Relaxed point defects in AgZn3InS5 (P1)

Each is one defect in a periodic cell, named by the atoms that it adds and removes. Nearby atoms may have rearranged, and its site needn't be the most stable one. Unless it was free, the lattice is the bulk crystal's, which may come from another functional.

One interstitial F atom (Ag8FIn8S40Zn24, charge +1), relaxed in HSE06:
81
Lattice="-6.4237 3.4011 9.8255 6.4421 3.4056 9.8241 0.0143 13.5766 0.0132" pbc="T T T"
Ag 0.015 0.06 0.026
Zn -0.021 3.426 2.029
S -0.745 5.641 2.125
Zn -0.061 10.187 2.077
S -0.784 12.404 2.076
S 2.321 13.7 3.849
S -0.864 2.237 3.865
S 2.339 6.907 3.902
S -0.863 9.02 3.937
Zn -0.034 13.626 3.925
Zn -0.002 6.834 3.987
S 2.31 3.324 5.653
Ag 3.273 12.293 5.678
Zn -0.022 3.343 5.76
Zn 0.016 10.096 5.83
S -0.663 12.357 5.805
Ag -3.182 5.595 5.938
S -0.653 5.603 5.866
Ag 3.269 5.662 5.931
S 2.329 10.031 5.939
Ag -3.218 12.437 5.914
Zn 3.499 2.609 7.368
S -0.926 15.861 7.634
S -0.877 9.107 7.745
Zn 3.236 9.033 7.819
Zn -3.219 9.091 7.819
Zn -3.264 15.852 7.781
In 0.007 6.832 7.889
In -0.193 13.552 7.869
S 2.474 6.824 8.048
S -3.934 6.873 8.008
S -3.99 13.643 8.039
S 2.311 13.726 8.281
S 2.291 15.591 9.213
S -3.875 3.483 9.709
S -3.903 10.273 9.742
Zn -3.158 5.707 9.849
Ag 0.016 10.209 9.833
S 2.543 10.224 9.757
Ag 6.437 10.232 9.825
Ag -0.096 16.896 9.775
S -0.806 5.742 9.944
S 5.588 5.848 9.922
Zn -3.262 12.501 9.926
Zn 3.283 5.969 10.017
S -0.926 12.581 9.985
S 5.521 12.618 9.96
Zn 3.2 12.406 10.07
F 2.87 4.117 10.528
In 3.212 15.849 11.688
S -4.057 6.777 11.767
In -3.207 9.124 11.785
In -3.196 15.869 11.755
Zn -0.043 6.823 11.869
S 2.335 6.864 11.933
S -0.757 9.035 11.947
In 3.24 9.166 11.863
S -4.097 13.553 11.883
Zn -0.039 13.571 11.914
S 2.337 13.491 11.955
S -0.738 15.795 11.958
S -0.84 5.642 13.723
Zn -3.183 5.668 13.663
S 2.353 17.039 13.661
Zn 3.226 5.621 13.77
Zn -0.012 10.252 13.803
S 2.331 10.324 13.789
S -0.87 12.44 13.777
Zn -3.22 12.465 13.848
Zn 0.025 17.031 13.797
Zn 3.223 12.467 13.907
Zn 0.127 6.791 15.55
S 2.403 6.642 15.658
S -0.638 9.011 15.683
Zn 0.043 13.547 15.657
S -0.667 15.815 15.694
S 2.347 13.481 15.76
S -0.71 19.366 17.505
S -0.863 12.524 17.553
In 0.059 10.258 17.687
In -0.002 17.009 17.724

One interstitial F atom (Ag8FIn8S40Zn24, atomic moments summing to 0.8 μB), relaxed in HSE06:
81
Lattice="-6.4237 3.4011 9.8255 6.4421 3.4056 9.8241 0.0143 13.5766 0.0132" pbc="T T T"
Zn -0.041 3.377 2.045
S -0.652 12.439 2.022
S -0.75 5.597 2.11
Zn -0.032 10.199 2.069
S -0.846 2.224 3.912
S 2.361 6.848 3.897
S -0.799 8.971 3.901
Zn -0.008 13.58 3.949
S 2.346 13.664 3.861
Zn 0.017 6.792 3.966
F -2.577 11.301 4.007
Zn 0.053 3.33 5.8
S -0.663 5.575 5.846
Zn 0.024 10.129 5.781
Ag -3.282 12.308 5.832
S 2.362 3.227 5.887
Ag -3.203 5.649 5.868
Ag 3.249 5.586 5.941
S 2.342 10.002 5.851
S -0.637 12.414 5.895
Ag 3.191 12.368 5.893
S -0.874 9.091 7.695
Zn -3.16 15.825 7.72
S -0.836 15.899 7.724
Zn 3.181 9.037 7.778
In 0.006 6.805 7.864
Zn -3.194 9.008 7.884
S -3.949 13.522 7.861
In 0.075 13.631 7.891
Zn 3.239 15.899 7.852
S -3.966 6.82 8.023
S 2.459 6.829 8.03
S 2.522 13.665 7.984
S -3.846 3.403 9.659
S 2.563 10.257 9.705
Ag 0.099 3.407 9.811
S 2.615 3.438 9.82
S -3.884 10.224 9.763
Ag 0.036 10.192 9.791
Zn -3.189 12.442 9.84
Zn 3.238 12.484 9.839
Zn -3.196 5.655 9.874
Zn 3.221 5.685 9.907
S -0.861 5.785 9.934
S 5.565 5.811 9.925
S -0.873 12.58 9.91
S 5.588 12.593 9.928
S 2.292 13.496 11.731
S -4.066 6.717 11.832
S 2.367 6.811 11.835
In -3.179 9.049 11.798
In 3.233 9.155 11.797
S -4.051 13.51 11.78
In -3.198 15.854 11.759
Zn -0.022 6.802 11.86
S -0.721 9.024 11.927
Zn -0.059 13.576 11.853
S -0.745 15.803 11.921
In 3.311 15.782 11.941
S -0.861 5.663 13.725
S 2.376 10.405 13.716
S -0.856 12.424 13.734
S 2.297 17.211 13.699
Zn -3.215 5.651 13.816
Zn 3.242 5.747 13.785
Zn 0.039 10.241 13.785
Zn -3.217 12.421 13.782
Zn 3.27 12.658 13.783
Zn -0.031 17.045 13.763
Zn 0.057 6.754 15.607
S -0.686 15.782 15.634
S 2.372 6.684 15.689
S -0.639 9.006 15.661
Zn -0.057 13.524 15.651
S 2.263 13.377 15.845
S -0.905 12.496 17.55
S -0.83 19.291 17.51
In 0.016 10.229 17.691
In -0.024 16.988 17.661
Ag 0.067 6.859 19.554
Ag 0.019 13.591 19.639

One interstitial F atom (Ag8FIn8S40Zn24, charge -1), relaxed in HSE06:
81
Lattice="-6.4237 3.4011 9.8255 6.4421 3.4056 9.8241 0.0143 13.5766 0.0132" pbc="T T T"
Ag 0.009 6.795 0.019
Zn -0.038 3.353 2.066
S -0.715 5.547 2.121
Zn -0.066 10.137 2.065
S -0.759 12.387 2.131
S -0.865 2.211 3.93
Zn -0.021 6.851 3.934
S 2.338 6.886 3.873
S 2.344 13.666 3.906
S -0.788 9.066 4.006
Zn -0.008 13.592 3.994
Zn 0.033 3.343 5.803
S -0.654 5.601 5.843
S 2.345 3.206 5.88
Ag 3.188 5.577 5.904
S 2.396 10.061 5.861
Zn 0.09 10.154 5.856
Ag -3.194 12.349 5.898
S -0.644 12.399 5.9
Ag -3.184 5.585 5.999
Ag 3.247 12.447 5.996
Zn -3.224 9.084 7.737
S -0.882 9.107 7.716
S -0.846 15.907 7.726
Zn 3.226 9.05 7.752
Zn 3.228 15.835 7.818
Zn -3.184 15.855 7.793
In 0.008 6.834 7.867
In 0.064 13.629 7.911
S 2.464 6.844 7.994
S -3.976 6.876 8.05
S -3.927 13.651 7.989
S 2.504 13.637 8.117
S 2.458 10.206 9.618
S -3.881 3.478 9.714
S 2.571 3.518 9.717
S -3.87 10.265 9.702
Ag 0.046 3.423 9.814
Ag -0.045 10.207 9.84
Ag -6.404 16.962 9.835
Zn -3.192 5.711 9.892
S -0.857 5.815 9.945
Zn 3.216 5.764 9.909
S 5.564 5.787 9.943
Zn -3.216 12.507 9.875
S 5.637 12.628 9.878
Zn 3.286 12.374 10.04
S -0.883 12.614 9.952
S 2.388 6.836 11.841
In -3.227 9.083 11.756
In 3.266 9.289 11.766
F 4.017 11.368 11.815
S -4.076 13.541 11.835
In -3.218 15.879 11.783
In 3.221 15.906 11.779
S -4.063 6.729 11.851
Zn 0.011 6.812 11.877
Zn -0.066 13.616 11.892
S 2.28 13.636 11.853
S -0.766 15.84 11.939
S -0.779 9.01 11.954
S -0.838 5.648 13.736
Zn 3.253 12.329 13.667
S -0.861 12.43 13.747
S 2.365 17.114 13.721
Zn -3.198 5.65 13.812
Zn 3.209 5.71 13.776
Zn -0.05 10.218 13.822
S 2.256 10.198 13.825
Zn -3.211 12.454 13.799
Zn 0.02 17.027 13.798
Zn 0.046 6.766 15.631
S 2.391 13.394 15.621
Zn 0.087 13.526 15.63
S 2.356 6.639 15.705
S -0.701 8.995 15.712
S -0.633 15.788 15.668
S -0.851 12.517 17.531
S -0.853 19.315 17.529
In 0.011 10.233 17.714
In 0.059 17.046 17.667
